Relaxed point defects in SeO2 (P42/mbc)

Each is one defect in a periodic cell, named by the atoms that it adds and removes. Nearby atoms may have rearranged, and its site needn't be the most stable one. Unless it was free, the lattice is the bulk crystal's, which may come from another functional.

F in place of one O atom (FO31Se16, charge +1), loosely relaxed in r2SCAN+rVV10:
48
Lattice="0 8.2827 -5.0646 8.2827 0 -5.0646 -8.2827 0 -5.0646" pbc="T T T"
Se 1.748 7.145 -12.658
O -1.435 7.737 -12.476
O -1.279 5.25 -11.363
O 3.046 7.076 -11.396
O -0.465 1.418 -10.232
Se 1.146 1.726 -10.169
Se -1.454 6.495 -10.189
F 0.3 6.854 -10.228
Se 3.01 5.836 -10.084
Se -5.195 5.856 -10.081
O -3.558 5.576 -10.01
O 4.637 5.588 -10.014
O -2.89 1.012 -8.864
O -1.149 5.41 -8.86
O 7.214 5.359 -8.85
O -5.273 7.192 -8.887
O 2.854 7.198 -8.911
O 1.079 2.939 -8.83
O 5.582 3.641 -7.757
Se 5.798 5.254 -7.77
Se 2.446 3.024 -7.651
O -5.521 4.631 -7.69
O 2.75 4.639 -7.724
Se -5.825 3.016 -7.629
O -2.664 3.644 -7.611
O 1.445 0.467 -7.538
Se -1.698 1.076 -7.509
Se -2.455 5.256 -7.535
Se 1.721 7.141 -7.505
O -1.417 7.774 -7.448
O 3.142 7.036 -6.36
O -3.061 1.181 -6.332
O 5.222 1.225 -6.343
O -7.05 3.085 -6.301
O 1.251 3.101 -6.298
O -1.15 5.257 -6.309
O -0.438 1.41 -5.159
Se 1.168 1.739 -5.105
Se -1.059 6.614 -5.111
O 0.562 6.842 -5.125
Se -2.991 2.395 -4.998
Se 5.303 2.392 -4.977
O -4.602 2.692 -4.935
O 3.697 2.711 -4.905
O -2.886 1.031 -3.805
O 1.103 2.938 -3.762
Se -1.69 1.111 -2.458
O 1.46 0.469 -2.389

F in place of one O atom (FO31Se16, charge -1), loosely relaxed in r2SCAN+rVV10:
48
Lattice="0 8.2827 -5.0646 8.2827 0 -5.0646 -8.2827 0 -5.0646" pbc="T T T"
Se 1.661 7.184 -12.651
O -1.439 7.722 -12.666
O -1.411 4.795 -11.435
O 2.838 7.252 -11.294
Se -0.708 6.221 -10.361
O -0.506 1.451 -10.205
O 4.557 5.576 -10.218
Se 1.113 1.702 -10.14
Se -5.233 5.823 -10.04
Se 2.971 5.933 -10.045
O -3.645 5.459 -9.95
F 0.593 7.596 -9.277
O -2.952 1.043 -8.93
O -0.826 5.184 -8.899
O 7.19 5.286 -8.869
O 1.075 2.965 -8.827
O -5.298 7.168 -8.794
O 3.12 7.179 -8.759
O 5.427 3.534 -7.971
Se -2.278 5.273 -7.769
Se 2.437 3.046 -7.655
O -2.637 3.666 -7.733
O -5.641 4.655 -7.658
O 2.752 4.654 -7.732
Se 5.796 5.121 -7.691
O 1.344 0.516 -7.601
Se -1.716 1.053 -7.593
Se -5.867 3.031 -7.611
Se 1.797 7.227 -7.487
O -1.481 7.796 -7.356
O -3.068 1.145 -6.406
O 5.137 1.29 -6.398
O -1.132 5.232 -6.355
O -7.077 3.054 -6.28
O 1.274 3.158 -6.293
O 3.17 7.043 -6.258
O -0.524 1.57 -5.293
Se 1.092 1.755 -5.141
Se -3.029 2.374 -5.063
Se -1.126 6.539 -5.1
O 0.485 6.872 -5.082
Se 5.231 2.431 -5.003
O -4.652 2.615 -5.024
O 3.613 2.705 -4.915
O -2.901 0.999 -3.869
O 1.039 2.892 -3.743
Se -1.749 1.11 -2.491
O 1.66 0.564 -2.216

F in place of one O atom (FO31Se16, atomic moments summing to 0.7 μB), relaxed in r2SCAN+rVV10:
48
Lattice="0 8.2827 -5.0646 8.2827 0 -5.0646 -8.2827 0 -5.0646" pbc="T T T"
Se 1.699 7.152 -12.713
O -1.479 7.762 -12.748
O -1.105 5.314 -11.447
O 3.008 7.204 -11.431
Se 3.188 5.837 -10.314
O -3.66 5.594 -10.234
Se -5.284 5.837 -10.185
Se -1.088 6.586 -10.151
O 0.517 6.905 -10.197
O -0.501 1.39 -10.002
Se 1.108 1.697 -10.037
F 3.658 7.036 -9.078
O 6.96 5.13 -8.908
O -1.067 5.28 -8.91
O -5.261 7.085 -8.872
O -3.075 1.21 -8.83
O 1.174 3.038 -8.835
O 1.424 0.485 -7.671
O -1.458 7.818 -7.697
Se -1.728 1.099 -7.637
O -2.614 3.648 -7.617
Se -2.351 5.266 -7.615
Se -5.884 3.029 -7.48
Se 2.408 3.029 -7.51
O 5.478 3.635 -7.464
O 2.655 4.647 -7.476
Se 5.795 5.243 -7.527
Se 1.444 7.174 -7.473
O -5.598 4.653 -7.392
O -1.017 5.348 -6.375
O 2.877 7.138 -6.355
O -2.954 1.07 -6.3
O 5.32 1.085 -6.295
O -7.229 2.943 -6.294
O 1.061 2.93 -6.303
O -3.548 5.363 -5.486
O -4.664 2.699 -5.165
Se -3.045 2.424 -5.11
Se 5.254 2.437 -5.09
O 3.639 2.723 -5.123
Se 1.11 1.732 -4.956
Se -1.159 6.506 -4.998
O -0.506 1.465 -4.898
O 0.452 6.78 -4.822
O -3.099 1.229 -3.765
O 1.211 3.108 -3.768
O 1.37 0.539 -2.578
Se -1.743 1.146 -2.562

F in place of one O atom (FO31Se16, charge +1), relaxed in HSE06:
48
Lattice="0 8.2827 -5.0646 8.2827 0 -5.0646 -8.2827 0 -5.0646" pbc="T T T"
Se 1.779 7.157 -12.658
O -1.462 7.733 -12.491
O -1.29 5.254 -11.379
O 3.039 7.084 -11.383
O -0.461 1.441 -10.225
Se 1.135 1.757 -10.176
Se -1.468 6.471 -10.189
F 0.267 6.829 -10.221
Se -5.176 5.884 -10.08
Se 3.036 5.863 -10.078
O -3.549 5.603 -10.023
O 4.649 5.613 -10.021
O 1.09 2.964 -8.852
O 7.209 5.343 -8.868
O -1.178 5.384 -8.876
O -5.248 7.183 -8.874
O 2.873 7.195 -8.898
O -2.906 1.027 -8.846
O 5.602 3.645 -7.758
Se 5.824 5.244 -7.773
Se 2.416 3.041 -7.657
O -5.539 4.638 -7.683
O 2.728 4.643 -7.715
O 1.471 0.465 -7.55
Se -5.855 3.037 -7.636
O -2.653 3.638 -7.597
Se -1.726 1.061 -7.504
Se -2.434 5.237 -7.533
Se 1.758 7.156 -7.499
O -1.438 7.765 -7.45
O -3.05 1.163 -6.311
O 5.232 1.203 -6.32
O -7.064 3.083 -6.318
O 1.23 3.091 -6.32
O -1.132 5.26 -6.328
O 3.143 7.054 -6.343
O -0.437 1.432 -5.159
Se 1.155 1.768 -5.114
Se -1.036 6.579 -5.115
O 0.573 6.812 -5.122
Se -3 2.367 -4.985
Se 5.291 2.369 -4.97
O -4.597 2.673 -4.936
O 3.699 2.698 -4.911
O -2.9 1.035 -3.784
O 1.11 2.958 -3.783
O 1.485 0.47 -2.384
Se -1.716 1.089 -2.447

F in place of one O atom (FO31Se16, atomic moments summing to 0.8 μB), loosely relaxed in HSE06:
48
Lattice="0 8.2827 -5.0646 8.2827 0 -5.0646 -8.2827 0 -5.0646" pbc="T T T"
Se 1.766 7.151 -12.458
O -1.453 7.799 -12.539
O -1.318 5.32 -11.413
O 3.243 6.992 -11.427
F 0.947 6.952 -10.371
O -0.49 1.415 -10.194
Se -1.434 6.6 -10.24
Se 1.111 1.704 -10.147
Se 3.107 5.866 -10.058
O 4.713 5.514 -10.011
Se -5.345 5.856 -9.997
O -3.757 5.481 -9.925
O -2.91 1.082 -8.873
O 7.197 5.39 -8.89
O -1.187 5.482 -8.914
O 1.077 2.889 -8.814
O 3.112 7.141 -8.813
O -5.404 7.192 -8.844
O 5.603 3.665 -7.768
Se 5.813 5.273 -7.781
O -2.674 3.657 -7.707
O -5.617 4.596 -7.663
O 2.697 4.588 -7.663
Se -5.898 2.996 -7.621
Se 2.407 2.992 -7.609
Se -2.471 5.265 -7.642
Se 1.818 7.143 -7.558
Se -1.726 1.12 -7.537
O -1.461 7.814 -7.494
O 1.527 0.477 -7.373
O -1.199 5.261 -6.385
O -3.052 1.217 -6.345
O 5.226 1.241 -6.347
O -7.098 3.017 -6.289
O 1.21 3.021 -6.286
O 3.07 7.026 -6.295
Se -1.105 6.581 -5.181
O 0.49 6.856 -5.229
O -0.48 1.397 -5.142
Se 1.119 1.685 -5.088
Se -3.03 2.417 -5.013
Se 5.243 2.414 -4.998
O -4.63 2.686 -4.966
O 3.639 2.652 -4.941
O -2.921 1.096 -3.811
O 1.069 2.897 -3.758
O 1.518 0.456 -2.463
Se -1.73 1.132 -2.478

F in place of one O atom (FO31Se16, charge -1), loosely relaxed in HSE06:
48
Lattice="0 8.2827 -5.0646 8.2827 0 -5.0646 -8.2827 0 -5.0646" pbc="T T T"
Se 1.689 7.195 -12.651
O -1.452 7.731 -12.669
O -1.407 4.809 -11.44
O 2.839 7.25 -11.294
Se -0.681 6.201 -10.365
O -0.501 1.471 -10.206
O 4.552 5.604 -10.214
Se 1.103 1.726 -10.146
Se -5.225 5.847 -10.038
Se 2.981 5.962 -10.042
O -3.651 5.482 -9.944
F 0.598 7.567 -9.271
O -2.95 1.052 -8.921
O -0.823 5.186 -8.904
O 7.185 5.282 -8.873
O 1.083 2.965 -8.837
O -5.297 7.166 -8.79
O 3.117 7.183 -8.755
O 5.437 3.542 -7.975
Se -2.239 5.251 -7.775
Se 2.415 3.054 -7.658
O -2.618 3.666 -7.736
O 2.728 4.648 -7.734
O -5.666 4.65 -7.659
Se 5.818 5.112 -7.695
O 1.362 0.51 -7.607
Se -1.736 1.045 -7.59
Se -5.895 3.04 -7.618
Se 1.817 7.245 -7.488
O -1.51 7.798 -7.35
O -3.061 1.139 -6.398
O 5.14 1.287 -6.386
O -1.131 5.24 -6.354
O -7.082 3.05 -6.29
O 1.27 3.146 -6.3
O 3.16 7.044 -6.254
O -0.521 1.588 -5.287
Se 1.081 1.775 -5.144
Se -3.04 2.342 -5.057
Se -1.117 6.516 -5.097
O 0.48 6.849 -5.076
Se 5.223 2.411 -5
O -4.649 2.587 -5.023
O 3.62 2.686 -4.916
O -2.912 0.996 -3.86
O 1.043 2.897 -3.754
Se -1.781 1.098 -2.484
O 1.681 0.568 -2.219

One interstitial H atom (HO32Se16, charge +1), loosely relaxed in r2SCAN+rVV10:
49
Lattice="0 8.2827 -5.0646 8.2827 0 -5.0646 -8.2827 0 -5.0646" pbc="T T T"
O -1.406 7.755 -12.767
Se 1.714 7.167 -12.71
O -1.229 5.258 -11.395
O 2.921 7.215 -11.364
Se -1.458 6.476 -10.153
O 0.178 7.04 -10.171
O -0.47 1.402 -10.136
Se 1.146 1.691 -10.126
O -3.636 5.444 -10.065
O 4.586 5.646 -10.093
Se -5.244 5.798 -10.098
Se 2.965 5.914 -10.109
H 0.049 8.114 -10.147
O -3.011 1.171 -8.869
O 1.147 3.001 -8.863
O -1.193 5.292 -8.882
O 7.172 5.279 -8.88
O -5.225 7.096 -8.853
O 2.877 7.243 -8.878
O 1.445 0.5 -7.694
Se -1.67 1.092 -7.66
Se 2.476 3.04 -7.662
O 5.569 3.616 -7.715
O 2.745 4.655 -7.668
Se 5.815 5.231 -7.716
Se -5.789 3.04 -7.523
O -2.703 3.618 -7.539
O -5.525 4.658 -7.521
Se -2.455 5.233 -7.527
Se 1.72 7.162 -7.496
O -1.382 7.76 -7.508
O 5.281 1.17 -6.351
O -2.882 1.046 -6.325
O -7.113 3.008 -6.317
O 1.222 3.012 -6.321
O -1.119 5.264 -6.334
O 3.107 7.035 -6.333
Se 1.419 1.776 -5.06
Se -2.925 2.353 -5.071
Se 5.31 2.446 -5.078
O -4.54 2.641 -5.068
O 3.709 2.797 -5.087
Se -1.08 6.583 -5.084
O 0.543 6.834 -5.08
O -0.157 1.201 -5.045
O -2.867 1.039 -3.828
O 1.237 3.01 -3.794
Se -1.657 1.095 -2.49
O 1.472 0.498 -2.345

One interstitial H atom (HO32Se16, charge -1), loosely relaxed in r2SCAN+rVV10:
49
Lattice="0 8.2827 -5.0646 8.2827 0 -5.0646 -8.2827 0 -5.0646" pbc="T T T"
O -1.184 7.675 -13.056
Se 1.723 7.225 -12.717
O -2.905 8.237 -11.478
O -0.999 5.36 -11.346
O 2.887 7.312 -11.329
O 4.68 5.773 -10.281
O -3.634 5.559 -10.155
Se 3.048 5.928 -10.182
Se -5.252 5.801 -10.111
Se 1.168 1.77 -10.02
Se -1.063 6.566 -9.992
O -0.439 1.537 -9.874
O 0.558 6.8 -9.913
Se 7.181 6.785 -9.843
O 1.397 3.164 -8.875
O -1.236 5.218 -8.797
O 7.061 5.274 -8.846
O -5.181 7.054 -8.792
O 3.083 7.051 -8.772
O -3.123 1.11 -8.737
O -1.455 7.819 -7.867
O 1.502 0.564 -7.742
O -5.627 4.675 -7.552
Se 1.701 7.123 -7.583
Se -1.869 0.89 -7.485
Se 2.506 3.026 -7.461
Se 5.902 5.273 -7.452
Se -5.783 3.041 -7.445
O 5.634 3.664 -7.383
O -2.72 3.812 -7.368
O 2.809 4.642 -7.36
Se -2.351 5.522 -7.418
O 5.332 1.049 -6.315
O -7.194 2.95 -6.321
O 1.11 2.936 -6.346
O -1.061 5.513 -6.3
O 2.892 7.159 -6.232
Se -2.937 2.932 -5.674
H -3.065 0.442 -5.557
O -4.679 3.052 -5.609
Se 5.291 2.328 -5.114
O 3.686 2.688 -5.106
O -0.491 1.364 -5.045
Se 1.122 1.732 -4.954
O 0.534 6.926 -4.856
O -3.112 1.231 -3.975
O 1.105 3.011 -3.784
Se -1.85 1.161 -2.866
O 1.431 0.452 -2.557

One interstitial H atom (HO32Se16, charge -2, atomic moments summing to 0.8 μB), loosely relaxed in r2SCAN+rVV10:
49
Lattice="0 8.2827 -5.0646 8.2827 0 -5.0646 -8.2827 0 -5.0646" pbc="T T T"
O -1.158 7.582 -12.97
Se 1.763 7.22 -12.77
O -1.063 5.123 -11.413
O 3.013 7.283 -11.373
O -2.814 8.176 -11.071
O -3.672 5.505 -10.267
O 4.724 5.744 -10.201
Se -5.272 5.816 -10.174
Se 3.09 5.939 -10.222
Se 1.162 1.789 -10.062
Se -1.059 6.357 -10.092
O 0.559 6.664 -10.06
O -0.446 1.53 -9.96
O -7.619 7.031 -9.699
Se 7.276 7.038 -9.506
O 1.353 3.174 -8.929
O -1.197 5.046 -8.875
O 7.08 5.292 -8.919
O -5.122 7.035 -8.839
O 3.052 7.089 -8.824
O -3.582 1.122 -8.148
O -1.449 7.826 -7.957
O 1.593 0.568 -7.736
O 5.493 3.675 -7.715
Se 1.677 7.145 -7.652
Se -5.827 3.033 -7.562
O -5.583 4.655 -7.61
Se 5.886 5.255 -7.595
Se 2.517 3.06 -7.512
O 2.729 4.689 -7.425
Se -2.155 5.499 -7.369
O -2.658 3.796 -7.247
Se -2.277 1.117 -7.143
O 1.094 2.909 -6.418
O -7.192 2.97 -6.383
O -0.855 5.549 -6.385
O 5.395 1.037 -6.337
O 2.852 7.194 -6.29
O -4.623 2.959 -5.574
Se -2.929 2.983 -5.546
O 3.595 2.74 -5.36
Se 5.252 2.469 -5.286
H -2.998 0.348 -5.112
O -0.486 1.423 -5.046
Se 1.128 1.73 -5.037
O -3.118 1.296 -3.917
O 1.159 3.059 -3.865
Se -1.817 1.16 -2.823
O 1.382 0.475 -2.631

One interstitial H atom (HO32Se16, atomic moments summing to 0.7 μB), loosely relaxed in r2SCAN+rVV10:
49
Lattice="0 8.2827 -5.0646 8.2827 0 -5.0646 -8.2827 0 -5.0646" pbc="T T T"
O -1.153 7.699 -12.985
Se 1.747 7.223 -12.718
O -1.03 5.311 -11.342
O 2.914 7.29 -11.337
O -3.625 5.561 -10.188
O 4.681 5.76 -10.207
Se 1.134 1.768 -10.08
Se -5.239 5.835 -10.13
Se 3.043 5.947 -10.14
O -0.468 1.48 -9.957
Se -1.098 6.503 -9.998
O 0.516 6.751 -9.909
O 1.302 3.141 -8.902
O -3.085 1.083 -8.804
O -1.285 5.132 -8.786
O 7.114 5.271 -8.846
O -5.158 7.073 -8.806
O 3.047 7.125 -8.796
O -1.482 7.768 -7.775
O 1.516 0.563 -7.721
Se -1.804 0.903 -7.556
Se -5.917 3.042 -7.589
Se 2.492 3.052 -7.553
O -5.634 4.657 -7.602
Se 1.691 7.152 -7.567
O 5.602 3.681 -7.476
O 2.782 4.664 -7.475
Se 5.903 5.287 -7.489
Se -2.398 5.417 -7.418
O -2.758 3.747 -7.202
O -2.982 0.216 -6.439
O -7.233 2.988 -6.353
O 1.133 2.961 -6.363
O 5.29 1.067 -6.343
O -1.061 5.461 -6.296
O 2.927 7.186 -6.261
H -2.909 0.564 -5.507
O -4.577 2.969 -5.304
Se -2.93 3.013 -5.297
O -0.466 1.362 -5.105
Se 1.138 1.696 -5.073
Se 5.274 2.333 -5.098
O 3.668 2.683 -5.076
Se -1.07 6.705 -4.89
O 0.556 6.9 -4.94
O -2.98 1.293 -3.927
O 1.113 3.008 -3.831
Se -1.782 1.125 -2.719
O 1.392 0.478 -2.539

One interstitial H atom (HO32Se16, charge -3), loosely relaxed in r2SCAN+rVV10:
49
Lattice="0 8.2827 -5.0646 8.2827 0 -5.0646 -8.2827 0 -5.0646" pbc="T T T"
O -1.157 7.688 -12.88
Se 1.688 7.224 -12.765
O -0.94 5.308 -11.286
O -5.4 7.255 -11.253
O 2.693 7.369 -11.245
O -3.533 5.773 -10.399
Se -5.146 5.858 -10.159
Se 2.97 6.033 -10.056
O 4.598 5.993 -10.137
Se 1.218 1.712 -10.033
O -0.388 1.518 -9.806
Se -1.149 6.396 -9.827
O 0.466 6.595 -9.626
O 1.553 3.154 -8.943
O -1.423 4.914 -8.759
O 7.272 5.139 -8.773
O -3.092 1.107 -8.742
O -5.084 6.954 -8.708
O 2.915 7.238 -8.696
O -3.837 4.033 -8.404
O -1.516 7.669 -7.873
O 1.596 0.571 -7.839
Se -1.752 0.902 -7.466
Se 2.611 3.021 -7.497
Se -2.783 5.057 -7.532
Se 6.041 5.217 -7.481
Se 1.6 7.153 -7.47
Se -5.667 3.249 -7.351
O 5.7 3.617 -7.365
O 2.875 4.653 -7.393
O -5.997 4.85 -7.177
O 1.183 2.876 -6.445
O -2.922 0.309 -6.306
O 5.464 0.909 -6.291
O -7.151 2.845 -6.301
O -0.76 5.388 -6.278
O -4.49 3.168 -5.758
Se -2.697 3.378 -5.789
H -2.915 0.761 -5.384
O 3.678 2.48 -5.305
O -0.436 1.339 -5.086
Se 5.298 2.234 -5.122
Se -0.915 6.464 -5.012
Se 1.159 1.793 -4.925
O 0.703 6.877 -4.801
O -3.073 1.232 -3.916
O 1.094 3.12 -3.881
Se -1.81 1.038 -2.838
O 1.226 0.463 -2.4
